Relaxed structures from a DFT study of interstitial H in amorphous In-Ga-Zn oxide (In:Ga:Zn = 4:1:1)

They can include metastable forms and reference structures, such as a clean host or a free molecule. Learned potentials proposed many of the starting structures, and made any amorphous part.

A periodic cell (Ga12HIn48O102Zn12, charge -1), relaxed in r2SCAN:
175
Lattice="13.1555 0 0 0 13.1555 0 0 0 13.1555" pbc="T T T"
O 1.176 0.609 0.192
O 4.979 3.426 0.201
In 3.479 7.375 0.203
In 7.116 6.889 0.437
In 8.879 3.72 0.505
O 9.645 11.102 0.588
In 6.04 1.653 0.811
O 2.409 5.57 0.772
O 2.502 11.5 0.833
Ga 11.492 1.506 0.883
O 9.675 1.758 1.052
In 3.049 0.433 1.152
O 12.125 5.228 1.191
In 10.513 6.632 1.173
O 0.821 8.176 1.165
O 11.681 12.876 1.222
In 0.44 11.958 1.276
O 5.413 10.987 1.395
O 7.471 0.171 1.567
In 3.791 4.233 1.647
O 8.834 7.927 1.581
O 7.389 3.035 1.829
In 0.685 6.209 1.97
In 3.651 10.046 1.974
O 6.4 5.886 2.083
O 2.811 2.418 2.216
O 9.724 4.725 2.164
O 3.789 7.972 2.187
O 4.822 0.56 2.417
O 12.092 2.44 2.384
In 10.441 11.435 2.506
O 12.374 10.678 2.568
Ga 11.642 4.237 2.692
O 1.353 0.086 2.874
In 8.627 1.483 2.911
O 11.816 7.286 2.918
In 6.351 12.064 2.88
In 0.068 8.885 3.125
In 0.91 2.26 3.196
O 0.636 4.408 3.227
In 7.747 4.832 3.254
O 8.425 10.898 3.272
In 5.131 6.984 3.414
O 2.01 10.153 3.402
O 3.903 5.122 3.535
In 8.335 8.713 3.466
O 6.27 8.758 3.461
O 1.522 7.104 3.834
O 10.095 13.102 3.767
In 3.876 1.667 3.967
O 7.329 0.369 4.281
O 8.67 6.555 4.282
O 5.451 2.868 4.445
O 8.338 3.121 4.398
O 5.201 11.122 4.37
O 11.207 4.701 4.475
In 1.555 11.997 4.589
In 2.095 5.153 4.672
In 10.759 6.899 4.66
O 10.108 8.955 4.672
O 6.246 5.641 4.787
Zn 8.638 12.147 4.793
O 2.475 2.936 5.044
In 2.434 8.755 5.001
O 0.114 1.909 5.139
H 10.62 2.166 5.115
O 3.093 0.219 5.212
In 11.582 0.605 5.165
Ga 5.827 9.513 5.246
O 4.49 8.098 5.327
Ga 5.039 4.376 5.433
O 0.142 8.887 5.393
O 12.794 12.018 5.458
Zn 9.588 3.954 5.557
In 6.96 1.985 5.66
O 7.46 8.582 5.735
Ga 7.379 6.677 5.882
In 12.484 3.784 5.99
O 2.621 10.699 5.986
O 0.729 5.283 6.211
In 4.474 12.101 6.157
O 3.691 5.285 6.354
Ga 1.782 1.96 6.535
In 9.249 9.326 6.535
Zn 12.602 10.314 6.497
O 8.72 11.444 6.543
O 8.401 5.323 6.678
O 11.346 6.785 6.672
In 0.294 7.221 6.776
O 2.377 7.741 6.829
O 5.753 0.573 6.875
O 5.923 3.58 6.949
O 5.655 10.51 6.906
O 8.415 1.39 7.034
Ga 4.192 7.073 6.998
O 10.72 3.783 7.132
O 11.146 0.374 7.237
O 6.094 6.819 7.35
O 1.446 0.378 7.48
O 0.45 2.907 7.548
O 10.969 9.967 7.62
Zn 10.391 11.809 7.698
Zn 10.058 2.074 7.827
O 3.16 2.537 7.846
Ga 2.367 10.674 7.821
In 7.552 12.801 7.76
Zn 12.897 12.913 7.913
In 10.039 5.78 7.996
O 8.973 7.957 8.135
O 0.575 10.779 8.121
O 3.618 12.05 8.2
In 5.146 2.009 8.358
In 3.062 4.569 8.409
In 7.101 4.621 8.401
O 3.796 6.554 8.822
O 0.438 7.259 8.844
Zn 7.097 7.804 8.836
O 3.324 9.467 8.852
In 5.088 10.654 9.042
O 9.095 12.063 9.216
In 2.465 0.375 9.322
Ga 0.382 3.187 9.323
O 8.983 4.521 9.251
O 6.746 2.757 9.393
O 6.513 12.239 9.435
In 10.434 8.749 9.499
O 6.739 9.513 9.634
O 11.96 12.354 9.571
O 9.937 1.677 9.736
O 1.432 4.687 9.731
In 2.24 7.897 9.682
O 10.54 6.638 9.93
O 12.032 4.003 9.968
O 6.891 6.142 9.96
O 4.282 1.122 10.09
In 12.503 6.058 10.123
Ga 10.386 13.101 10.107
O 0.926 1.671 10.227
O 4.271 4.122 10.184
In 0.092 10.808 10.271
Ga 7.883 10.893 10.253
O 12.133 9.107 10.522
Zn 8.071 2.262 10.626
O 1.742 12.069 10.601
In 4.955 6.038 10.7
Zn 8.921 5.429 10.931
O 9.318 9.844 10.862
Zn 10.917 2.872 11.034
O 1.532 9.264 11.179
O 4.664 11.256 11.161
Zn 5.651 13.057 11.169
O 2.986 6.742 11.353
In 4.055 2.6 11.624
O 9.204 3.439 11.7
In 1.743 5.113 11.873
O 0.169 6.447 11.94
In 2.748 10.828 11.926
O 7.324 11.536 11.929
O 10.24 13.052 11.897
O 7.117 1.192 12.04
Ga 0.758 1.809 12.078
O 2.091 3.126 12.303
O 12.142 2.219 12.454
In 12.986 8.579 12.46
O 12.94 10.841 12.632
O 5.275 6.469 12.701
O 7.206 8.726 12.677
In 5.819 10.224 12.651
Zn 11.265 11.677 12.716
O 4.44 0.788 12.759
O 8.782 5.822 12.842
In 9.215 9.231 12.896
O 10.996 8.161 13.024
O 3.882 9.354 12.98
In 8.486 12.934 12.967

A periodic cell (Ga12HIn48O102Zn12, charge -1), relaxed in HSE06:
175
Lattice="13.1555 0 0 0 13.1555 0 0 0 13.1555" pbc="T T T"
O 1.196 0.605 0.185
O 4.931 3.415 0.225
In 3.585 7.335 0.169
In 7.155 6.899 0.437
In 8.896 3.733 0.517
O 9.643 11.108 0.588
O 2.416 5.597 0.75
In 6.037 1.668 0.803
O 2.486 11.49 0.814
Ga 11.495 1.521 0.901
In 3.052 0.418 1.147
O 9.69 1.79 1.092
O 12.144 5.276 1.214
In 10.534 6.664 1.201
O 0.746 8.198 1.188
O 11.686 12.89 1.22
In 0.434 11.967 1.272
O 5.37 10.97 1.421
O 7.464 0.172 1.558
In 3.696 4.189 1.642
O 8.86 7.938 1.594
O 7.393 3.041 1.809
In 3.599 10.008 1.929
In 0.714 6.236 1.97
O 6.449 5.925 2.085
O 3.818 7.95 2.139
O 2.786 2.38 2.234
O 9.737 4.745 2.157
O 4.818 0.572 2.401
O 12.122 2.469 2.374
In 10.438 11.45 2.5
O 12.364 10.692 2.571
Ga 11.664 4.258 2.69
O 1.335 0.075 2.879
In 8.617 1.491 2.908
In 6.331 12.078 2.867
O 11.788 7.307 2.953
In 0.035 8.894 3.13
In 0.903 2.256 3.235
O 0.682 4.414 3.194
In 7.76 4.846 3.245
O 8.447 10.89 3.262
In 5.13 6.967 3.399
O 2.017 10.142 3.395
O 3.89 5.115 3.49
O 6.282 8.725 3.475
In 8.335 8.715 3.469
O 1.535 7.109 3.818
O 10.099 13.094 3.769
In 3.868 1.645 3.973
O 7.335 0.386 4.261
O 8.671 6.538 4.302
O 8.315 3.133 4.39
O 5.313 11.143 4.422
O 5.416 2.84 4.505
O 11.214 4.701 4.467
In 2.109 5.15 4.649
In 1.565 11.986 4.58
In 10.746 6.899 4.679
O 10.082 8.94 4.697
O 6.241 5.626 4.779
Zn 8.62 12.141 4.78
O 2.442 2.894 5.033
In 2.422 8.748 4.99
H 10.576 2.141 5.108
O 3.14 0.147 5.163
In 11.572 0.604 5.169
O 0.065 1.938 5.157
Ga 5.824 9.487 5.249
O 4.465 8.088 5.283
O 0.137 8.873 5.393
Zn 9.583 3.964 5.541
Ga 5.067 4.367 5.474
O 12.818 12.035 5.472
In 6.962 1.967 5.659
O 7.46 8.583 5.74
Ga 7.362 6.676 5.877
In 12.473 3.803 5.999
O 2.606 10.682 5.98
O 0.719 5.295 6.147
In 4.491 12.077 6.172
O 3.692 5.273 6.341
In 9.23 9.342 6.539
Zn 12.598 10.309 6.487
Ga 1.774 2.015 6.578
O 8.684 11.454 6.55
O 8.387 5.339 6.703
O 11.36 6.76 6.672
In 0.306 7.207 6.771
O 2.376 7.739 6.812
O 5.759 0.563 6.894
O 5.577 10.438 6.929
O 8.409 1.389 7.036
O 5.954 3.576 6.973
Ga 4.18 7.07 6.971
O 10.712 3.784 7.119
O 11.154 0.359 7.232
O 6.062 6.864 7.31
O 1.453 0.436 7.506
O 0.468 2.978 7.566
O 10.955 9.979 7.607
Zn 10.363 11.813 7.702
Zn 10.069 2.061 7.819
O 3.196 2.583 7.824
Ga 2.365 10.66 7.812
In 7.556 12.821 7.788
Zn 12.913 12.873 7.882
In 10.034 5.794 7.988
O 8.976 7.981 8.133
O 0.574 10.807 8.115
O 3.605 12.037 8.202
In 5.15 2.006 8.364
In 3.089 4.578 8.428
In 7.149 4.57 8.416
O 3.794 6.551 8.81
O 0.463 7.236 8.836
Zn 7.084 7.806 8.796
O 3.29 9.47 8.88
In 5.07 10.634 9.048
O 9.083 12.066 9.232
In 2.461 0.35 9.339
Ga 0.412 3.2 9.348
O 9.022 4.524 9.258
O 6.77 2.715 9.385
O 6.502 12.215 9.428
In 10.426 8.761 9.498
O 6.717 9.5 9.64
O 11.958 12.353 9.577
O 9.955 1.673 9.737
O 1.472 4.687 9.747
In 2.241 7.886 9.7
O 6.887 6.12 9.896
O 10.557 6.654 9.9
O 12.073 4.02 10.008
O 4.26 1.135 10.084
In 12.503 6.075 10.12
Ga 10.389 13.098 10.112
O 0.958 1.687 10.248
O 4.302 4.107 10.188
In 0.084 10.81 10.266
Ga 7.86 10.876 10.256
O 12.125 9.121 10.51
O 1.737 12.048 10.599
Zn 8.083 2.248 10.651
In 4.978 6.021 10.663
Zn 8.947 5.424 10.937
O 9.293 9.825 10.862
Zn 10.926 2.876 11.034
O 1.515 9.256 11.185
O 4.653 11.244 11.172
Zn 5.63 13.052 11.164
O 3.026 6.732 11.344
In 4.036 2.604 11.632
O 9.212 3.435 11.719
In 1.744 5.138 11.869
O 0.186 6.474 11.914
In 2.739 10.806 11.914
O 7.303 11.525 11.929
O 10.204 13.055 11.898
O 7.109 1.179 12.05
Ga 0.765 1.824 12.097
O 2.086 3.156 12.314
O 12.147 2.211 12.464
In 12.971 8.595 12.461
O 5.352 6.467 12.641
O 12.925 10.85 12.631
O 7.209 8.76 12.742
In 5.806 10.233 12.676
Zn 11.259 11.706 12.723
O 4.434 0.801 12.758
O 8.794 5.825 12.84
In 9.219 9.241 12.902
O 10.986 8.163 13.012
O 3.878 9.336 12.962
In 8.459 12.91 12.962

A periodic cell (Ga12In48O102Zn12), relaxed in r2SCAN:
174
Lattice="13.1555 0 0 0 13.1555 0 0 0 13.1555" pbc="T T T"
O 1.148 0.623 0.217
O 4.952 3.425 0.208
In 3.516 7.349 0.202
In 7.133 6.901 0.448
In 8.872 3.727 0.489
O 9.628 11.123 0.601
Ga 11.462 1.509 0.825
In 6.021 1.659 0.803
O 2.4 5.574 0.782
O 2.489 11.507 0.855
O 9.636 1.732 1.012
In 3.034 0.443 1.142
O 12.125 5.258 1.184
In 10.514 6.644 1.168
O 0.803 8.203 1.194
O 11.655 12.889 1.238
In 0.422 11.972 1.296
O 5.398 10.98 1.408
O 7.445 0.17 1.562
O 8.843 7.936 1.596
In 3.744 4.205 1.655
O 7.378 3.048 1.827
In 0.681 6.229 1.983
In 3.637 10.021 1.962
O 9.718 4.723 2.146
O 6.414 5.89 2.085
O 2.763 2.404 2.235
O 3.794 7.948 2.189
O 12.064 2.475 2.288
O 4.8 0.573 2.41
In 10.424 11.478 2.513
O 12.356 10.721 2.623
Ga 11.633 4.249 2.671
O 1.298 0.083 2.929
In 8.586 1.499 2.879
O 11.821 7.296 2.927
In 6.316 12.086 2.878
In 0.045 8.908 3.141
In 0.832 2.251 3.201
O 0.622 4.415 3.227
In 7.764 4.831 3.239
O 8.474 10.926 3.301
In 5.144 6.971 3.413
O 2.016 10.125 3.403
O 3.904 5.082 3.549
O 6.293 8.748 3.46
In 8.357 8.725 3.48
O 10.096 0.039 3.832
O 1.534 7.081 3.849
In 3.832 1.653 3.97
O 7.313 0.38 4.26
O 8.694 6.53 4.304
O 8.39 3.098 4.403
O 5.242 11.12 4.392
O 5.404 2.841 4.496
O 11.18 4.694 4.458
In 1.639 11.946 4.586
In 2.093 5.133 4.662
In 10.782 6.905 4.67
O 10.125 8.946 4.697
O 6.272 5.627 4.785
Zn 8.602 12.178 4.824
O 12.846 2.009 4.987
O 2.276 2.811 5.023
In 2.45 8.716 4.99
In 11.67 0.371 5.129
O 3.151 0.166 5.208
Ga 5.839 9.501 5.245
O 4.508 8.078 5.313
O 0.15 8.843 5.407
Zn 9.514 4.128 5.544
Ga 5.072 4.381 5.458
O 12.913 11.917 5.523
In 6.965 1.978 5.662
O 7.481 8.59 5.729
Ga 7.377 6.694 5.883
In 12.469 3.839 6.003
O 2.672 10.648 5.991
O 0.784 5.254 6.248
In 4.518 12.083 6.187
O 3.703 5.27 6.355
Ga 1.853 1.987 6.65
In 9.256 9.338 6.55
Zn 12.642 10.232 6.565
O 8.742 11.446 6.557
O 8.398 5.363 6.713
O 11.393 6.7 6.676
In 0.335 7.193 6.793
O 2.404 7.739 6.842
O 5.775 0.57 6.898
O 5.673 10.477 6.926
O 8.466 1.333 6.957
O 5.968 3.581 6.959
O 10.668 3.708 7.038
Ga 4.209 7.077 7.002
O 11.171 0.367 7.154
O 6.099 6.844 7.345
O 1.486 0.378 7.485
O 0.425 2.864 7.528
O 10.985 9.957 7.642
Zn 10.415 11.807 7.721
Zn 10.05 2.053 7.816
O 3.211 2.586 7.834
Ga 2.405 10.62 7.819
In 7.572 12.805 7.782
Zn 12.931 12.899 7.892
In 10.053 5.798 8.017
O 8.995 7.956 8.141
O 0.62 10.765 8.149
O 3.629 12.02 8.219
In 5.172 2.009 8.376
In 3.096 4.601 8.428
In 7.14 4.593 8.422
O 3.828 6.562 8.836
Zn 7.111 7.801 8.835
O 0.467 7.248 8.858
O 3.353 9.441 8.881
In 5.11 10.632 9.061
O 9.035 4.506 9.25
O 9.109 12.074 9.225
O 6.831 2.693 9.344
Ga 0.4 3.184 9.309
In 2.481 0.32 9.356
O 6.524 12.23 9.446
In 10.432 8.761 9.526
O 11.956 12.339 9.518
O 9.963 1.67 9.717
O 1.464 4.663 9.739
In 2.259 7.888 9.719
O 6.768 9.504 9.653
O 12.041 4.027 9.906
O 6.929 6.125 9.952
O 10.537 6.65 9.956
O 4.285 1.12 10.084
In 12.504 6.077 10.134
Ga 10.408 13.101 10.117
O 0.944 1.664 10.212
O 4.353 4.096 10.154
In 0.097 10.802 10.279
Ga 7.892 10.902 10.269
O 12.149 9.098 10.526
Zn 8.094 2.243 10.647
In 4.988 6.026 10.699
O 1.719 12.079 10.661
Zn 8.931 5.444 10.927
O 9.341 9.879 10.886
Zn 10.925 2.907 10.984
O 1.537 9.26 11.2
O 4.66 11.252 11.172
Zn 5.655 13.049 11.177
O 3.006 6.707 11.362
In 4.048 2.603 11.617
O 9.217 3.444 11.689
In 1.729 5.107 11.893
O 0.175 6.456 11.947
O 7.319 11.552 11.939
O 10.254 13.053 11.902
O 7.11 1.203 12.046
In 2.749 10.82 11.95
Ga 0.755 1.798 12.065
O 2.087 3.119 12.302
O 12.131 2.207 12.397
In 12.989 8.587 12.479
O 4.426 0.788 12.749
O 5.309 6.467 12.69
O 7.213 8.738 12.688
In 5.822 10.23 12.663
O 12.932 10.843 12.653
Zn 11.254 11.663 12.728
O 8.789 5.827 12.842
In 9.215 9.247 12.913
O 10.995 8.18 13.028
O 3.884 9.341 12.99
In 8.489 12.952 12.97

A periodic cell (Ga12HIn48O102Zn12, charge +1), relaxed in r2SCAN:
175
Lattice="13.1555 0 0 0 13.1555 0 0 0 13.1555" pbc="T T T"
O 1.102 0.571 0.165
O 4.934 3.41 0.211
In 3.575 7.295 0.165
In 8.87 3.711 0.461
In 7.15 6.91 0.473
O 9.625 11.128 0.598
O 2.407 5.54 0.749
In 5.979 1.636 0.832
O 2.464 11.465 0.813
Ga 11.436 1.475 0.981
O 9.627 1.727 1.03
In 2.99 0.41 1.145
O 12.143 5.117 1.124
In 10.532 6.585 1.139
O 0.796 8.188 1.23
O 11.666 12.858 1.228
In 0.411 11.905 1.261
O 5.38 10.953 1.395
O 7.427 0.161 1.561
O 8.876 7.918 1.601
In 3.729 4.179 1.669
O 7.374 3.038 1.812
In 3.618 9.976 1.928
In 0.689 6.191 1.952
O 9.731 4.704 2.135
O 6.407 5.881 2.081
O 2.74 2.379 2.236
O 3.802 7.902 2.151
O 4.768 0.537 2.413
O 12.02 2.421 2.444
O 12.322 10.627 2.507
In 10.416 11.444 2.527
Ga 11.65 4.237 2.714
O 1.315 0.047 2.887
In 8.562 1.495 2.889
O 11.845 7.179 2.892
In 6.311 12.049 2.869
O 0.599 4.388 3.223
In 7.762 4.814 3.224
In 0.016 8.864 3.164
In 0.842 2.222 3.252
O 8.471 10.916 3.317
In 5.138 6.96 3.413
O 6.294 8.735 3.437
O 2.012 10.085 3.377
In 8.36 8.712 3.474
O 3.899 5.053 3.564
O 10.12 0.03 3.826
O 1.544 7.023 3.846
In 3.814 1.616 3.976
O 7.291 0.357 4.236
O 8.71 6.485 4.327
O 8.366 3.098 4.409
O 5.218 11.105 4.382
O 5.385 2.822 4.465
O 11.185 4.663 4.492
O 10.165 8.918 4.644
In 1.647 11.897 4.558
In 2.072 5.098 4.681
In 10.8 6.876 4.658
O 6.275 5.62 4.779
Zn 8.617 12.208 4.832
O 2.275 2.8 5.041
In 2.443 8.676 4.969
In 11.723 0.292 5.129
O 12.939 1.926 5.083
O 3.09 0.167 5.249
Ga 5.851 9.497 5.228
O 4.512 8.077 5.301
O 12.877 11.766 5.343
Ga 5.055 4.374 5.412
O 0.147 8.784 5.396
Zn 9.492 4.134 5.547
In 6.916 1.949 5.636
O 7.515 8.595 5.687
Ga 7.377 6.697 5.871
O 2.692 10.606 5.969
In 12.442 3.778 6.055
In 4.499 12.058 6.178
O 0.785 5.163 6.308
O 3.705 5.264 6.339
In 9.305 9.369 6.492
Ga 1.805 1.902 6.631
Zn 12.707 10.238 6.582
O 8.82 11.451 6.552
O 11.408 6.699 6.674
O 8.445 1.22 6.819
O 8.375 5.362 6.751
In 0.355 7.147 6.813
O 2.411 7.721 6.841
O 5.744 0.544 6.887
O 5.929 3.57 6.945
O 5.739 10.501 6.911
Ga 4.217 7.077 6.997
O 11.185 0.403 7.138
O 10.625 3.686 7.052
O 6.103 6.891 7.32
O 1.399 0.307 7.514
O 0.276 2.687 7.632
Zn 9.974 1.968 7.663
O 11.006 9.959 7.65
In 7.56 12.745 7.747
O 3.164 2.512 7.819
Ga 2.451 10.49 7.801
Zn 10.519 11.825 7.769
In 10.024 5.909 8.004
O 8.999 7.985 8.082
O 0.694 10.381 8.178
O 3.618 11.946 8.206
Zn 12.814 0.479 8.251
In 5.154 1.981 8.366
In 3.168 4.545 8.38
In 7.182 4.509 8.397
O 3.872 6.507 8.823
Zn 7.11 7.824 8.769
O 3.477 9.341 8.846
O 0.557 7.081 8.869
In 5.157 10.608 9.047
O 6.946 2.557 9.191
O 9.123 12.097 9.228
In 2.487 0.248 9.318
O 9.116 4.528 9.264
Ga 0.366 3.285 9.362
O 6.531 12.227 9.445
In 10.373 8.85 9.506
O 11.941 12.364 9.507
O 9.948 1.677 9.592
In 2.299 7.857 9.697
O 6.84 9.505 9.652
O 1.631 4.537 9.756
O 6.99 6.09 9.894
O 12.104 4.264 10.001
O 10.374 6.736 9.997
O 4.259 1.091 10.074
O 4.516 4.011 10.078
Ga 10.387 13.154 10.141
O 0.703 1.627 10.197
In 0.087 10.725 10.192
Zn 10.457 3.415 10.289
In 12.372 6.402 10.258
Ga 7.915 10.936 10.28
O 12.177 8.928 10.464
O 1.689 12.043 10.623
Zn 7.953 2.171 10.705
In 5.025 5.982 10.651
Zn 8.764 5.595 10.918
O 9.409 9.975 10.933
O 1.539 9.232 11.174
O 4.664 11.222 11.155
Zn 5.618 13.011 11.192
O 3.045 6.664 11.336
In 4.061 2.591 11.605
O 9.064 3.427 11.641
In 1.721 5.106 11.842
In 2.75 10.792 11.912
O 7.31 11.55 11.946
O 10.267 13.142 11.93
Ga 0.783 1.777 12.043
O 0.198 6.473 12.022
O 7.034 1.153 12.071
O 2.086 3.095 12.246
In 13.016 8.618 12.528
O 5.375 6.451 12.626
O 12.887 10.824 12.57
O 12.244 2.485 12.705
O 7.249 8.729 12.678
In 5.829 10.2 12.657
Zn 11.223 11.67 12.692
O 4.377 0.777 12.754
O 8.798 5.824 12.854
In 9.247 9.232 12.933
H 12.311 3.404 13.048
O 11.014 8.129 13.003
O 3.889 9.304 12.959
In 8.48 12.939 12.983

A periodic cell (Ga12HIn48O102Zn12, charge +1), relaxed in HSE06:
175
Lattice="13.1555 0 0 0 13.1555 0 0 0 13.1555" pbc="T T T"
O 1.142 0.587 0.194
O 4.93 3.404 0.249
In 3.629 7.301 0.174
In 8.89 3.715 0.451
In 7.17 6.912 0.484
O 9.645 11.116 0.581
O 2.421 5.583 0.748
In 5.997 1.643 0.821
O 2.474 11.477 0.835
Ga 11.453 1.486 0.997
O 9.654 1.755 1.042
In 3.016 0.408 1.149
O 12.146 5.153 1.129
In 10.539 6.606 1.145
O 0.743 8.185 1.206
O 11.675 12.868 1.228
In 0.421 11.924 1.287
O 5.368 10.948 1.427
O 7.442 0.152 1.547
O 8.894 7.917 1.608
In 3.659 4.15 1.654
O 7.396 3.033 1.789
In 0.692 6.206 1.94
In 3.608 9.967 1.924
O 9.738 4.712 2.114
O 6.446 5.898 2.091
O 3.839 7.91 2.144
O 2.732 2.352 2.257
O 4.787 0.561 2.398
O 12.051 2.446 2.432
In 10.43 11.432 2.504
O 12.348 10.661 2.585
Ga 11.653 4.25 2.7
O 1.272 0.05 2.913
In 8.566 1.495 2.866
O 11.832 7.199 2.905
In 6.285 12.086 2.865
In 0.03 8.853 3.143
O 0.645 4.399 3.183
In 7.775 4.805 3.213
In 0.843 2.231 3.284
O 8.527 10.883 3.3
In 5.143 6.936 3.407
O 2.034 10.083 3.389
O 3.88 5.054 3.521
O 6.314 8.692 3.47
In 8.362 8.701 3.468
O 10.127 0.011 3.807
O 1.543 7.073 3.807
In 3.818 1.614 3.981
O 7.316 0.361 4.213
O 8.698 6.457 4.328
O 8.363 3.086 4.394
O 5.333 11.109 4.428
O 5.37 2.8 4.513
O 11.178 4.668 4.47
In 1.661 11.896 4.545
In 2.086 5.133 4.634
In 10.779 6.852 4.646
O 10.129 8.873 4.674
O 6.258 5.59 4.773
Zn 8.613 12.173 4.803
O 2.268 2.767 5.04
In 2.444 8.688 4.985
O 3.178 0.074 5.146
In 11.718 0.314 5.077
O 12.87 1.97 5.067
Ga 5.854 9.465 5.245
O 4.498 8.059 5.287
O 0.148 8.793 5.401
Ga 5.074 4.348 5.467
O 12.942 11.864 5.459
In 6.938 1.925 5.629
Zn 9.493 4.113 5.551
O 7.494 8.558 5.724
Ga 7.358 6.665 5.857
In 12.431 3.811 6.045
O 2.657 10.611 5.99
O 0.737 5.236 6.164
In 4.514 12.033 6.186
O 3.704 5.236 6.354
In 9.271 9.325 6.501
Zn 12.652 10.211 6.538
O 8.724 11.398 6.535
Ga 1.815 2.031 6.698
O 11.397 6.667 6.654
O 8.431 1.185 6.848
O 8.383 5.362 6.752
In 0.345 7.149 6.788
O 2.403 7.688 6.812
O 5.753 0.533 6.891
O 5.993 3.546 6.947
O 5.651 10.434 6.945
O 10.629 3.592 7.016
Ga 4.203 7.046 6.972
O 11.197 0.26 7.092
O 6.084 6.85 7.312
O 1.471 0.425 7.537
Zn 10.045 1.859 7.628
O 0.424 2.926 7.594
O 10.983 9.933 7.618
Zn 10.376 11.767 7.731
O 3.231 2.596 7.83
Ga 2.387 10.627 7.814
In 7.53 12.721 7.756
Zn 12.936 12.848 7.908
In 9.995 5.974 7.998
O 8.992 7.991 8.123
O 0.6 10.797 8.14
O 3.613 12.011 8.217
In 5.17 1.97 8.352
In 7.2 4.512 8.399
In 3.151 4.584 8.451
O 3.854 6.551 8.829
O 0.509 7.205 8.847
Zn 7.082 7.82 8.754
O 3.316 9.44 8.878
In 5.085 10.604 9.062
O 9.091 12.053 9.231
O 6.862 2.64 9.278
O 9.133 4.569 9.251
In 2.475 0.31 9.375
Ga 0.41 3.219 9.376
O 6.505 12.191 9.437
In 10.426 8.831 9.518
O 11.928 12.337 9.548
O 9.855 1.631 9.572
In 2.275 7.878 9.724
O 6.739 9.474 9.662
O 1.547 4.633 9.766
O 6.98 6.08 9.886
O 10.513 6.73 9.936
O 12.107 4.126 10.014
O 4.27 1.134 10.081
Ga 10.379 13.129 10.113
Zn 10.41 3.368 10.226
O 4.422 4.087 10.166
In 12.465 6.202 10.17
O 0.905 1.681 10.282
In 0.092 10.8 10.28
Ga 7.863 10.877 10.269
O 12.164 9.081 10.503
O 1.724 12.053 10.648
Zn 7.956 2.141 10.707
In 5.033 6.021 10.656
Zn 8.744 5.554 10.929
O 9.322 9.87 10.895
O 1.529 9.25 11.199
O 4.653 11.218 11.181
Zn 5.596 13.012 11.183
O 3.067 6.716 11.345
In 4.079 2.613 11.63
O 9.047 3.446 11.629
In 1.771 5.148 11.854
O 0.209 6.475 11.948
In 2.748 10.789 11.937
O 7.302 11.517 11.938
O 10.23 13.116 11.903
O 7.04 1.124 12.074
Ga 0.853 1.835 12.114
O 2.136 3.166 12.326
In 12.989 8.605 12.489
O 5.405 6.467 12.62
O 12.905 10.844 12.632
O 12.284 2.48 12.725
In 5.819 10.211 12.686
Zn 11.243 11.705 12.699
O 4.383 0.797 12.758
O 7.235 8.752 12.754
O 8.799 5.83 12.85
In 9.24 9.231 12.92
H 12.313 3.406 13.035
O 10.999 8.138 13.001
O 3.888 9.312 12.975
In 8.464 12.895 12.964
